Relaxed structures from a DFT study of the reaction Hf-O + H2O → Hf-OH + H-O of one molecule with one Hf-O bond in amorphous HfO2

They can include metastable forms, forms that only their symmetry keeps from distorting, and reference structures, such as a clean host or a free molecule. Many lattices were held, and may come from another functional. Learned potentials proposed many of the starting structures, and made any amorphous part.

A cell of the film with the gas or its products, at a minimum along the reaction's path (2 H, 36 Hf and 73 O atoms), relaxed in r2SCAN+rVV10:
111
Lattice="10.9357 -0.0286 -0.0295 -0.025 11.1974 -0.152 -0.031 -0.1551 10.9693" pbc="T T T"
Hf 2.236 6.078 -0.053
O 3.464 9.051 -0.018
O 4.358 6.319 0.118
Hf 10.387 8.113 0.108
O 10.313 0.875 0.294
O 7.764 0.735 0.453
Hf 8.123 5.63 0.502
Hf 5.113 8.188 1.049
O 2.239 0.172 1.116
O 9.272 4.062 1.05
O 1.243 7.355 1.117
O 2.832 4.513 1.153
O 4.258 2.445 1.265
Hf 4.862 4.441 1.283
O 5.566 10.315 1.322
Hf 5.988 1.2 1.392
O 6.66 6.839 1.384
O 9.522 6.904 1.549
Hf 2.007 9.275 1.494
Hf 2.276 2.257 1.559
Hf 9.122 10.91 1.583
O 0.539 3.391 1.765
O 10.712 9.326 1.934
O 6.472 3.131 1.966
O 3.454 7.995 2.267
O 8.185 9.37 2.629
O 8.092 5.26 2.846
O 7.679 0.708 2.878
Hf 10.207 4.434 2.932
O 5.097 5.214 3.111
O 5.647 8.446 3.099
O 5.203 0.752 3.307
Hf 6.445 10.271 3.348
O 10.108 0.317 3.442
Hf 9.697 8.032 3.373
O 1.96 1.613 3.458
Hf 6.671 6.685 3.499
O 2.308 9.853 3.485
Hf 7.168 3.646 3.729
O 9.088 3.043 3.853
O 10.667 6.255 3.881
Hf 3.733 8.393 4.306
Hf 0.87 11.035 4.266
O 0.761 4.087 4.429
O 2.761 6.513 4.639
O 8.126 7.48 4.565
O 10.746 9.182 4.688
O 4.14 3.147 4.793
Hf 8.811 1.168 4.877
Hf 5.014 1.373 5.137
O 6.883 2.237 5.117
O 6.588 5.064 5.07
O 5.287 7.13 5.089
O 7.256 10.935 5.107
Hf 4.291 5.223 5.188
O 4.905 10.111 5.165
O 0.223 1.604 5.322
Hf 1.994 2.671 5.257
Hf 1.005 5.834 5.482
O 3.081 0.869 5.69
O 2.803 8.77 6.037
O 9.509 10.984 6.203
O 2.596 4.514 6.252
O 1.115 10.771 6.415
O -0.001 7.241 6.534
O 9.14 2.365 6.609
Hf 6.774 6.403 6.676
Hf 10.624 9.259 6.784
Hf 6.417 10.176 6.787
Hf 3.147 10.52 6.863
O 7.091 8.359 7.021
O 4.906 5.612 7.059
O 5.343 0.919 7.201
O 8.497 5.426 7.19
Hf 10.775 1.228 7.284
O 1.583 2.342 7.386
O 0.4 4.94 7.39
H 2.047 8.268 7.43
O 4.761 9.675 7.921
Hf 8.408 3.488 8.108
O 6.41 3.855 8.107
O 1.48 8.74 8.097
O 9.464 8.304 8.165
Hf 2.081 4.105 8.297
Hf 10.086 6.279 8.252
O 7.47 10.415 8.508
O 10.619 10.88 8.564
O 6.548 6.619 8.742
Hf 5.543 2.124 8.777
H 1.252 8.119 8.851
O 2.817 11.042 8.886
O 9.984 2.119 9.023
O 3.993 3.426 8.994
O 3.006 5.829 8.965
O 7.523 1.865 9.075
Hf 5.051 5.328 9.127
Hf 7.63 8.396 9.182
O 9.318 4.535 9.59
Hf 8.79 0.37 9.749
O 0.493 6.901 9.693
Hf 4.5 10.163 9.859
O 1.063 4.419 10.049
O 8.742 6.909 10.11
O 5.933 8.726 10.227
Hf 1.173 0.04 10.261
O 5.26 0.825 10.333
O 1.506 2.025 10.602
O 6.266 4.503 10.734
O 0.844 9.385 10.674
O 8.91 9.521 10.667
Hf 10.628 3.097 10.757

A cell of the film after the reaction (2 H, 36 Hf and 73 O atoms), relaxed in r2SCAN+rVV10:
111
Lattice="10.9357 -0.0286 -0.0295 -0.025 11.1974 -0.152 -0.031 -0.1551 10.9693" pbc="T T T"
Hf 2.206 6.074 -0.067
O 3.454 9.069 -0.016
O 4.342 6.319 0.099
Hf 10.378 8.094 0.115
O 10.277 0.901 0.298
O 7.739 0.692 0.446
Hf 8.13 5.609 0.479
Hf 5.108 8.144 1.008
O 9.277 4.051 1.069
O 1.234 7.345 1.141
O 2.124 0.159 1.209
O 2.818 4.521 1.154
O 5.497 10.325 1.246
O 4.232 2.439 1.31
Hf 4.845 4.433 1.271
Hf 5.982 1.209 1.406
O 6.65 6.794 1.36
Hf 1.998 9.246 1.504
Hf 2.261 2.239 1.619
O 9.514 6.885 1.553
Hf 9.083 10.884 1.569
O 0.532 3.357 1.805
O 6.473 3.137 1.943
O 10.714 9.325 1.935
O 3.458 7.954 2.244
O 8.17 9.342 2.611
O 7.642 0.687 2.858
O 8.09 5.243 2.856
Hf 10.197 4.41 2.956
O 5.653 8.422 3.036
O 5.091 5.192 3.106
O 5.179 0.725 3.305
O 10.061 0.316 3.422
Hf 9.68 8.011 3.379
Hf 6.426 10.26 3.354
O 2.014 1.539 3.537
Hf 6.674 6.659 3.479
O 2.297 9.783 3.528
Hf 7.148 3.63 3.724
O 9.068 3.027 3.859
O 10.643 6.229 3.916
Hf 3.793 8.377 4.226
Hf 0.818 11.018 4.209
O 0.783 4.05 4.43
O 8.111 7.459 4.57
O 2.756 6.531 4.687
O 10.712 9.156 4.692
O 4.127 3.121 4.794
Hf 8.782 1.155 4.885
O 5.293 7.106 5.048
O 6.87 2.197 5.078
O 6.578 5.037 5.075
O 4.967 10.037 5.058
O 7.283 10.881 5.089
Hf 4.989 1.344 5.152
Hf 4.287 5.203 5.186
O 0.194 1.604 5.301
Hf 1.994 2.625 5.309
Hf 1 5.791 5.493
O 3.159 0.868 5.933
O 2.971 8.712 6.099
O 9.484 10.995 6.219
O 2.597 4.485 6.262
O 1.068 10.795 6.289
O 9.104 2.377 6.609
O 0.127 7.258 6.582
Hf 6.784 6.392 6.669
H 2.516 8.073 6.668
Hf 10.647 9.259 6.806
Hf 6.367 10.181 6.766
O 4.894 5.634 7.045
O 7.041 8.355 7.03
Hf 2.93 10.508 7.133
O 5.543 0.969 7.172
O 8.523 5.453 7.193
Hf 10.722 1.242 7.271
O 1.547 2.318 7.413
O 0.382 4.906 7.386
O 1.501 9.086 8.001
O 4.714 9.791 7.961
Hf 8.422 3.525 8.116
O 6.427 3.882 8.071
O 9.454 8.293 8.135
Hf 2.078 4.083 8.305
Hf 10.131 6.298 8.259
O 7.451 10.418 8.499
O 10.596 10.922 8.575
O 6.551 6.602 8.736
Hf 5.583 2.147 8.761
H 1.409 8.824 8.94
O 9.992 2.151 9.021
O 3.999 3.42 8.951
O 2.99 5.812 8.959
O 7.547 1.927 9.137
Hf 5.041 5.327 9.111
O 2.857 -0.054 9.21
Hf 7.629 8.392 9.156
O 9.303 4.552 9.628
Hf 8.761 0.381 9.735
O 0.458 6.84 9.752
Hf 4.561 10.204 9.955
O 1.063 4.388 10.051
O 8.727 6.923 10.115
O 5.93 8.698 10.206
Hf 1.106 0.061 10.33
O 5.278 0.893 10.345
O 0.863 9.351 10.646
O 8.922 9.52 10.65
O 1.512 2.023 10.663
O 6.238 4.48 10.709
Hf 10.623 3.085 10.777

A cell of the film with the gas or its products, at a minimum along the reaction's path (2 H, 36 Hf and 73 O atoms), relaxed in r2SCAN+rVV10:
111
Lattice="10.9357 -0.0286 -0.0295 -0.025 11.1974 -0.152 -0.031 -0.1551 10.9693" pbc="T T T"
Hf 2.198 6.062 -0.031
O 3.43 9.041 -0.003
O 4.326 6.295 0.125
Hf 10.359 8.076 0.169
O 10.25 0.897 0.32
O 7.706 0.646 0.461
Hf 8.089 5.597 0.527
Hf 5.08 8.149 1.042
O 9.258 4.044 1.086
O 2.125 0.156 1.199
O 2.801 4.501 1.18
O 1.218 7.33 1.172
O 4.211 2.419 1.315
Hf 4.833 4.405 1.278
O 5.494 10.288 1.285
Hf 5.952 1.173 1.413
O 6.625 6.785 1.386
Hf 1.985 9.24 1.519
Hf 2.24 2.229 1.638
O 9.516 6.849 1.612
Hf 9.067 10.868 1.593
O 0.507 3.353 1.828
O 6.466 3.103 1.924
O 10.689 9.304 1.97
O 3.435 7.963 2.271
O 8.158 9.319 2.634
O 7.63 0.671 2.869
O 8.062 5.23 2.866
Hf 10.17 4.413 2.981
O 5.124 5.115 3.129
O 5.644 8.399 3.063
O 5.157 0.711 3.31
Hf 9.65 8.002 3.418
Hf 6.4 10.235 3.362
O 10.044 0.291 3.454
O 1.969 1.526 3.546
Hf 6.642 6.649 3.506
O 2.246 9.81 3.494
Hf 7.098 3.618 3.72
O 9.037 3.028 3.863
O 10.616 6.225 4.015
Hf 0.803 11.004 4.249
Hf 3.733 8.364 4.305
O 0.782 4.032 4.442
O 2.773 6.415 4.619
O 8.086 7.432 4.606
O 4.1 3.074 4.824
O 10.632 9.154 4.772
Hf 8.748 1.164 4.888
O 6.839 2.182 5.069
O 6.568 5.016 5.106
O 5.266 7.081 5.071
O 4.981 10.032 5.071
O 7.274 10.873 5.089
Hf 4.957 1.287 5.17
Hf 4.296 5.159 5.211
O 0.156 1.605 5.324
Hf 1.987 2.587 5.334
Hf 1.058 5.746 5.486
O 3.107 0.789 5.905
O 2.769 8.733 5.956
O 2.596 4.449 6.293
O 9.398 11.021 6.285
O 0.983 10.824 6.357
O 9.071 2.387 6.622
Hf 6.772 6.385 6.685
O 0.361 7.303 6.715
Hf 6.363 10.176 6.773
Hf 10.517 9.355 6.852
O 7.012 8.345 7.05
O 4.883 5.623 7.073
Hf 2.877 10.32 7.05
O 5.542 0.961 7.181
O 8.511 5.426 7.202
Hf 10.699 1.264 7.295
H 1.13 7.702 7.277
O 1.528 2.316 7.433
O 0.373 4.92 7.406
O 4.696 9.757 7.932
O 1.421 8.992 8.048
Hf 8.373 3.5 8.129
O 6.387 3.854 8.088
O 9.407 8.18 8.091
Hf 2.06 4.073 8.339
Hf 10.075 6.21 8.371
O 7.449 10.392 8.516
O 10.554 10.899 8.587
Hf 5.543 2.119 8.78
O 6.556 6.574 8.756
O 9.957 2.141 9.046
O 3.975 3.407 8.992
O 2.968 5.798 8.987
H 1.307 8.885 9.02
O 2.771 11.037 9.046
Hf 5.023 5.319 9.13
O 7.508 1.909 9.17
Hf 7.6 8.376 9.186
O 9.287 4.546 9.626
Hf 8.734 0.369 9.761
O 0.434 6.836 9.789
Hf 4.497 10.17 9.913
O 1.031 4.385 10.076
O 8.707 6.909 10.17
O 5.895 8.678 10.209
Hf 1.104 0.054 10.338
O 5.235 0.844 10.349
O 1.489 2.019 10.674
O 6.232 4.475 10.725
O 0.822 9.347 10.667
O 8.91 9.494 10.659
Hf 10.603 3.067 10.806

A cell of the film after the reaction (2 H, 36 Hf and 73 O atoms), relaxed in r2SCAN+rVV10:
111
Lattice="10.9357 -0.0286 -0.0295 -0.025 11.1974 -0.152 -0.031 -0.1551 10.9693" pbc="T T T"
Hf 2.202 6.064 0.004
O 3.469 9.055 0.009
Hf 10.365 8.11 0.119
O 4.347 6.295 0.172
O 10.261 0.892 0.325
O 7.716 0.697 0.482
Hf 8.104 5.614 0.55
O 9.294 4.069 1.077
Hf 5.118 8.157 1.065
O 2.141 0.162 1.186
O 2.817 4.504 1.219
O 1.219 7.358 1.182
O 4.232 2.425 1.302
Hf 4.854 4.416 1.311
Hf 5.95 1.17 1.427
O 6.646 6.784 1.43
O 5.557 10.278 1.358
Hf 2.005 9.258 1.502
Hf 2.259 2.229 1.629
O 9.492 6.914 1.569
Hf 9.074 10.898 1.605
O 0.524 3.345 1.835
O 10.701 9.348 1.925
O 6.475 3.098 1.953
O 3.457 7.971 2.264
O 8.18 9.337 2.674
O 7.637 0.678 2.902
O 8.1 5.222 2.879
Hf 10.188 4.397 2.982
O 5.675 8.381 3.1
O 5.174 5.118 3.163
O 5.157 0.722 3.335
Hf 9.719 8.046 3.336
Hf 6.401 10.237 3.373
O 10.066 0.311 3.46
O 1.987 1.576 3.548
O 2.284 9.843 3.463
Hf 6.706 6.653 3.551
Hf 7.111 3.615 3.746
O 9.046 3.019 3.882
O 10.713 6.243 3.857
Hf 0.837 11.027 4.25
Hf 3.741 8.346 4.279
O 0.755 4.083 4.523
O 2.814 6.396 4.574
O 8.218 7.398 4.616
O 10.703 9.192 4.712
Hf 8.752 1.157 4.9
O 4.118 3.07 4.861
O 6.838 2.189 5.102
O 6.608 5.026 5.136
O 5.307 7.089 5.114
O 4.948 10.013 5.101
O 7.237 10.896 5.119
Hf 4.958 1.274 5.199
Hf 4.314 5.155 5.222
O 0.172 1.612 5.333
Hf 1.993 2.611 5.354
Hf 1.059 5.824 5.461
H 9.662 7.03 5.79
O 3.086 0.777 5.912
O 2.655 8.672 5.864
O 2.607 4.477 6.276
O 10.494 7.136 6.319
O 9.401 11.005 6.287
O 0.975 10.826 6.368
O 9.081 2.391 6.636
Hf 6.739 6.379 6.732
Hf 10.533 9.315 6.825
Hf 6.359 10.148 6.784
Hf 2.852 10.229 6.998
O 4.869 5.605 7.1
O 7.13 8.341 7.051
O 5.521 0.924 7.218
O 8.479 5.42 7.245
Hf 10.703 1.254 7.302
O 1.487 2.39 7.441
O 0.515 5.161 7.429
O 1.339 8.875 7.921
O 4.677 9.647 7.89
Hf 8.364 3.488 8.149
O 6.378 3.852 8.125
Hf 2.101 4.136 8.33
O 9.513 8.277 8.286
Hf 10.053 6.244 8.39
O 7.41 10.404 8.54
O 10.56 10.911 8.598
Hf 5.532 2.105 8.8
O 6.514 6.617 8.779
H 1.253 8.753 8.889
O 3.977 3.412 9.008
O 3.006 5.829 9.044
O 2.749 10.962 8.986
O 9.944 2.134 9.058
O 7.495 1.9 9.179
Hf 5.034 5.317 9.175
Hf 7.615 8.395 9.202
O 9.327 4.544 9.604
Hf 8.736 0.368 9.774
O 0.436 6.794 9.824
Hf 4.492 10.138 9.851
O 1.073 4.373 10.079
O 8.684 6.897 10.164
O 5.919 8.704 10.243
Hf 1.11 0.047 10.318
O 5.216 0.802 10.354
O 0.855 9.341 10.635
O 1.5 2.008 10.668
O 8.884 9.521 10.696
Hf 10.629 3.069 10.795
O 6.252 4.486 10.756

A cell of the film after the reaction (2 H, 36 Hf and 73 O atoms), relaxed in r2SCAN+rVV10:
111
Lattice="10.9357 -0.0286 -0.0295 -0.025 11.1974 -0.152 -0.031 -0.1551 10.9693" pbc="T T T"
Hf 2.156 6.108 -0.066
Hf 10.398 8.121 0.014
O 3.494 9.068 0.012
O 4.32 6.343 0.058
O 10.378 0.926 0.293
O 7.839 0.812 0.466
Hf 8.12 5.553 0.515
O 2.194 0.269 1.117
O 2.839 4.512 1.106
O 1.244 7.404 1.138
Hf 5.122 8.135 1.053
O 4.329 2.495 1.173
O 9.212 3.982 1.172
Hf 4.874 4.502 1.307
O 5.593 10.35 1.285
Hf 6.037 1.249 1.373
O 6.595 6.673 1.409
Hf 2.346 2.347 1.509
O 9.514 6.875 1.479
Hf 2.007 9.295 1.494
Hf 9.185 10.904 1.591
O 0.533 3.331 1.792
O 10.718 9.313 1.872
O 6.463 3.184 2.08
O 3.463 8.018 2.259
O 8.204 9.378 2.523
O 7.769 0.727 2.908
Hf 10.267 4.405 3.011
O 8.163 5.234 2.966
O 4.95 5.3 3.141
O 5.696 8.421 3.062
O 5.262 0.792 3.257
Hf 9.72 7.971 3.262
Hf 6.497 10.274 3.32
O 2.27 2.024 3.429
O 10.227 0.201 3.463
Hf 6.695 6.633 3.521
O 2.318 9.866 3.492
Hf 7.272 3.57 3.82
O 10.741 6.253 3.818
O 9.178 2.979 3.939
Hf 3.815 8.408 4.277
O 8.136 7.568 4.436
Hf 0.853 10.794 4.491
O 0.744 4.154 4.617
O 2.741 6.625 4.716
O 10.885 8.919 4.683
Hf 8.899 1.044 4.849
O 4.121 3.216 5.032
O 5.088 10.143 5.014
Hf 4.934 1.393 5.072
O 6.865 2.117 5.141
O 6.572 5.023 5.066
O 5.348 7.14 5.121
O 7.486 10.751 5.087
Hf 4.256 5.302 5.157
O 0.349 1.496 5.317
Hf 1.984 2.716 5.274
O 3.013 0.773 5.575
Hf 0.857 6.005 5.66
O 9.786 10.817 6.04
O 3.184 8.895 6.098
O 2.564 4.702 6.412
O 10.142 6.892 6.395
O 9.145 2.157 6.624
O 1.215 10.514 6.595
Hf 6.758 6.306 6.732
Hf 6.485 10.061 6.698
H 2.243 8.101 6.756
Hf 10.644 8.925 6.779
Hf 3.268 10.634 6.936
O 1.352 7.667 6.995
O 7.215 8.259 7.021
O 5.219 0.834 7.12
O 4.871 5.581 7.075
H 2.83 5.228 7.218
Hf 10.81 1.094 7.287
O 8.387 5.239 7.292
O 1.623 2.213 7.403
O 0.397 4.822 7.592
O 4.896 9.694 7.967
Hf 8.391 3.349 8.109
O 6.356 3.755 8.124
Hf 10.038 6.116 8.357
O 9.624 8.261 8.399
O 7.572 10.351 8.402
O 10.623 10.856 8.617
Hf 5.517 2.021 8.72
Hf 1.924 3.677 8.761
O 6.464 6.585 8.759
O 2.853 10.934 8.938
O 7.495 1.735 9.015
O 9.998 2.094 9
O 2.903 5.509 8.983
O 3.961 3.254 9.05
Hf 5.009 5.212 9.131
Hf 7.645 8.339 9.157
Hf 8.804 0.299 9.738
O 9.155 4.4 9.699
O 0.461 6.787 9.763
Hf 4.596 10.124 9.915
O 8.678 6.838 10.116
Hf 1.196 0.041 10.26
O 5.303 0.801 10.33
O 1.563 2.121 10.348
O 0.852 4.433 10.305
O 6.01 8.683 10.275
O 0.897 9.38 10.63
O 6.228 4.446 10.727
O 8.912 9.556 10.662
Hf 10.486 2.994 10.863

A cell of the film with the gas or its products, at a minimum along the reaction's path (2 H, 36 Hf and 73 O atoms), relaxed in r2SCAN+rVV10:
111
Lattice="10.7145 0.1973 -0.1359 0.1943 10.854 0.1814 -0.1322 0.1813 10.7208" pbc="T T T"
Hf 6.016 3.981 0.016
Hf 9.135 7.707 0.054
O 6.138 1.85 0.208
Hf 9.711 4.34 0.181
O 10.306 2.314 0.297
O 2.345 8.341 0.372
O 7.948 3.678 0.515
O 3.92 3.981 0.549
O 5.781 6 0.538
Hf 6.575 9.374 0.484
O 3.266 10.773 0.823
O 8.584 9.356 1.074
O 0.505 10.569 1.206
Hf 4.079 7.059 1.287
O 0.172 7.514 1.27
O 8.655 6.211 1.385
O 8.537 0.982 1.552
O 2.289 6.132 1.603
O 1.659 2.176 1.838
Hf 2.398 4.104 1.854
O 0.152 4.587 1.958
O 6.475 7.959 1.964
O 6.242 10.533 2.147
Hf 6.876 1.98 2.187
O 6.218 3.907 2.249
Hf 1.599 9.023 2.182
Hf 10.353 1.737 2.433
Hf 6.74 5.88 2.47
O 3.63 8.642 2.489
Hf 4.187 10.746 2.656
O 4.508 1.776 2.815
O 4.606 5.971 2.906
Hf 10.189 6.478 2.894
O 8.753 2.788 3.122
O 2.379 10.566 3.515
O 0.621 8.009 3.67
Hf 6.831 9.055 3.719
O 3.043 4.016 3.831
O 8.289 5.422 3.832
O 10.682 10.974 3.961
O 8.79 7.823 4.051
O 6.261 7.03 4.206
O 8.3 10.352 4.184
O 6.486 1.818 4.34
O 0.421 2.428 4.355
O 0.133 5.052 4.463
O 5.212 10.034 4.463
Hf 4.576 2.616 4.659
Hf 9.306 3.891 4.735
Hf 4.397 6.109 4.924
Hf 10.064 9.202 4.865
Hf 1.42 0.473 5.086
O 5.363 4.33 5.305
O 2.738 2.063 5.386
Hf 7.602 0.68 5.528
Hf 1.636 3.927 5.455
O 3.7 7.934 5.526
O 2.503 5.763 5.722
Hf 7.668 6.734 5.67
O 8.867 2.158 5.849
O 6.998 8.811 5.867
O 10.672 7.367 6.199
O 1.081 9.437 6.196
O 8.185 4.86 6.392
Hf 4.828 9.324 6.432
O 10.568 4.133 6.545
O 3.337 10.682 6.493
O 5.918 6.383 6.585
O 9.26 10.112 6.674
O 4.848 2.215 6.849
Hf 1.972 7.461 6.832
O 0.74 1.076 6.919
O 6.729 10.995 7.296
O 2.343 3.49 7.398
Hf 6.009 4.35 7.371
O 8.486 7.343 7.503
Hf 2.97 1.482 7.553
Hf 9.378 2.754 7.739
Hf 10.035 5.959 7.658
O 4.245 5.451 7.926
O 7.321 2.722 8.011
O 3.589 8.29 7.982
Hf 7.778 9.222 8.022
O 5.88 8.675 8.062
Hf 0.229 10.144 8.083
H 1.194 2.985 8.165
O 1.381 5.957 8.256
O 9.534 0.995 8.706
O 1.268 8.468 8.734
Hf 5.886 1.462 8.794
O 0.56 2.71 8.937
O 9.311 4.412 8.867
O 4.447 11.055 8.901
O 5.028 3.399 9.013
Hf 5.278 6.98 9.02
O 6.573 5.383 9.057
Hf 3.065 4.398 9.188
O 1.754 10.977 9.244
O 9.547 9.406 9.354
O 2.877 2.317 9.548
H 0.678 3.542 9.514
Hf 3.122 9.521 9.565
O 10.062 6.524 9.711
O 7.306 10.822 9.806
O 7.22 8.061 9.895
O 3.375 6.479 10.008
Hf 1.329 6.789 10.332
O 1.318 4.582 10.463
O 4.75 8.644 10.526
Hf 1.52 1.468 10.713
Hf 9.25 11.186 10.781

A cell of the film after the reaction (2 H, 36 Hf and 73 O atoms), relaxed in r2SCAN+rVV10:
111
Lattice="10.7145 0.1973 -0.1359 0.1943 10.854 0.1814 -0.1322 0.1813 10.7208" pbc="T T T"
Hf 5.908 3.912 0.025
Hf 9.194 7.824 0.026
O 6.318 1.899 0.211
Hf 9.558 4.593 0.161
O 9.761 2.451 0.3
O 2.364 8.402 0.361
O 3.88 3.935 0.509
O 5.73 5.983 0.501
Hf 6.555 9.37 0.476
O 7.774 4.241 0.761
O 3.553 10.732 0.791
O 8.565 9.404 1.073
O 0.506 10.689 1.112
Hf 4.09 7.077 1.302
O 0.213 7.587 1.251
O 8.703 6.406 1.402
O 1.45 2.248 1.609
O 2.294 6.162 1.594
O 8.523 0.9 1.661
Hf 2.317 4.143 1.772
O 0.105 4.662 1.862
O 6.418 7.952 1.939
Hf 1.562 9.062 2.156
O 6.294 10.525 2.161
Hf 6.836 1.903 2.272
Hf 6.795 5.755 2.348
Hf 10.308 1.727 2.406
O 6.078 3.8 2.362
O 3.549 8.622 2.545
O 4.512 1.681 2.816
Hf 4.25 10.629 2.754
O 4.643 5.972 2.888
Hf 10.217 6.532 2.889
O 8.715 2.781 3.124
O 2.347 10.686 3.413
O 2.994 3.949 3.715
O 0.646 8.047 3.665
Hf 6.907 9.004 3.705
O 8.36 5.417 3.765
O 10.681 10.965 3.929
O 8.831 7.849 4.011
O 6.358 6.98 4.143
O 8.304 10.371 4.24
O 0.427 2.422 4.291
O 6.471 1.792 4.391
O 0.182 5.053 4.409
O 5.269 9.962 4.461
Hf 4.565 2.625 4.615
Hf 9.359 3.888 4.704
Hf 4.502 6.166 4.908
Hf 10.069 9.227 4.875
Hf 1.413 0.496 5.051
O 2.725 2.079 5.35
O 5.317 4.32 5.312
Hf 1.693 3.966 5.41
O 3.771 7.969 5.509
Hf 7.652 0.726 5.569
O 2.567 5.796 5.647
Hf 7.735 6.709 5.625
O 8.974 2.157 5.828
O 7.051 8.74 5.859
O 10.687 7.362 6.154
O 1.087 9.459 6.181
O 8.259 4.846 6.347
O 3.322 10.709 6.412
O 10.655 4.146 6.529
O 6 6.328 6.527
Hf 4.858 9.387 6.467
O 9.277 10.113 6.687
O 4.858 2.16 6.798
Hf 2.002 7.477 6.758
O 0.723 1.111 6.917
O 6.69 10.914 7.232
O 2.444 3.544 7.313
Hf 6.08 4.337 7.345
Hf 2.912 1.528 7.508
O 8.529 7.31 7.497
Hf 10.085 5.943 7.631
Hf 9.574 2.729 7.722
O 7.4 2.644 7.889
O 4.314 5.476 7.939
O 3.588 8.306 7.911
O 5.896 8.596 8.045
Hf 7.787 9.159 7.982
Hf 0.245 10.15 8.095
O 1.426 5.976 8.197
O 9.534 0.969 8.693
Hf 5.902 1.444 8.656
O 1.273 8.458 8.712
O 9.363 4.391 8.847
O 4.462 11.005 8.792
O 5.09 3.365 8.955
Hf 3.012 4.423 9.067
O 6.62 5.343 9.05
Hf 5.329 6.926 9.068
O 1.823 10.952 9.219
O 0.492 2.501 9.335
O 9.555 9.439 9.329
O 2.97 2.328 9.458
Hf 3.178 9.466 9.496
H 0.779 3.426 9.555
O 10.06 6.56 9.692
O 7.278 10.814 9.767
O 7.253 8.059 9.9
O 3.379 6.526 9.987
H 10.333 2.631 10.253
Hf 1.36 6.824 10.3
O 1.368 4.686 10.406
O 4.77 8.617 10.501
Hf 8.957 0.396 10.59
Hf 1.842 1.336 10.709

A cell of the film after the reaction (2 H, 36 Hf and 73 O atoms), relaxed in r2SCAN+rVV10:
111
Lattice="10.5653 0.1429 -0.1577 0.1421 10.8623 -0.1032 -0.16 -0.1012 11.0849" pbc="T T T"
O 1.867 2.641 -0.009
Hf 7.599 8.952 0.007
O 4.46 1.2 0.104
O 4.293 3.798 0.192
Hf 10.589 6.405 0.342
Hf 1.441 9.409 0.32
O 8.528 10.77 0.333
O 6.883 2.28 0.442
Hf 5.578 5.892 0.622
O 0.329 0.336 0.666
O 5.492 8.237 0.809
O 10.295 4.359 0.985
Hf 8.338 3.628 1.208
Hf 2.482 4.166 1.296
Hf 4.294 10.445 1.309
O 0.467 8.156 1.482
O 6.299 10.365 1.621
Hf 5.217 2.55 1.654
O 3.885 5.812 1.701
O 6.971 6.622 1.857
O 6.329 4.304 1.988
O 8.29 8.953 2.044
O 2.252 10.248 2.023
O 9.205 1.986 2.068
O 9.685 6.394 2.163
Hf 7.899 0.363 2.361
Hf 0.501 1 2.541
O 3.796 1.349 2.491
O 1.682 5.55 2.571
O 1.356 2.903 2.79
Hf 6.349 8.496 2.77
O 6.567 1.839 3.046
O 3.924 3.74 3.015
O 8.591 4.314 3.132
Hf 9.937 8.1 3.113
O 4.438 9.369 3.123
O 9.842 10.69 3.295
Hf 0.045 4.622 3.433
O 5.135 6.935 3.453
Hf 6.976 5.401 3.722
Hf 3.475 5.688 3.741
O 7.716 7.349 3.998
O 1.263 8.66 4.134
O 7.278 10.478 4.148
O 1.628 0.779 4.201
Hf 2.826 9.932 4.201
Hf 2.951 2.367 4.272
H 5.117 7.389 4.328
O 0.139 6.258 4.617
O 4.156 0.618 4.847
O 2.345 4.356 4.94
Hf 6.247 1.498 5.001
O 10.408 3.661 5.052
O 6.791 3.525 5.214
O 5.132 5.456 5.213
O 9.62 8.499 5.183
O 3.082 7.231 5.302
Hf 9.112 10.53 5.298
O 5.829 8.277 5.433
O 8.208 5.474 5.534
H 5.816 9.236 5.598
O 8.174 1.566 5.753
O 4.596 2.705 5.826
Hf 1.083 7.473 5.857
Hf 7.848 7.458 6.019
Hf 8.709 3.564 6.119
O 2.784 10.158 6.331
O 10.456 0.426 6.382
O 2.219 2.132 6.388
Hf 1.302 3.908 6.695
O 7.942 9.464 6.67
Hf 5.514 4.248 6.813
Hf 4.52 7.175 6.809
O 5.8 0.525 6.88
Hf 3.826 0.968 6.872
O 1.294 5.926 7.275
O 6.423 6.351 7.33
O 0.655 8.689 7.418
O 10.113 3.727 7.601
O 3.975 5.304 7.606
O 8.939 6.997 7.705
Hf 1.284 10.679 7.798
O 7.351 3.998 7.945
O 5.327 8.793 7.861
Hf 6.808 10.194 8.152
O 3.191 7.692 8.285
O 4.987 2.73 8.611
O 2.925 0.675 8.688
O 2.066 3.748 8.713
O 7.606 1.079 8.849
Hf 10.066 8.216 8.809
Hf 7.76 5.916 9.044
O 0.238 1.394 9.056
Hf 2.465 5.894 9.061
O 8.514 9.532 9.211
Hf 6.812 2.736 9.57
O 0.417 9.854 9.568
O 9.633 5.268 9.71
Hf 0.161 3.364 9.821
Hf 4.617 8.282 9.761
Hf 3.325 2.268 9.896
O 6.504 7.213 9.938
Hf 9.328 0.574 9.998
O 6.004 9.855 10.012
O 1.036 7.392 10.105
O 4.072 6.336 10.208
O 8.94 2.641 10.374
O 8.941 7.458 10.529
O 7.006 4.636 10.565
O 1.528 5.091 10.807
O 3.199 9.371 10.801
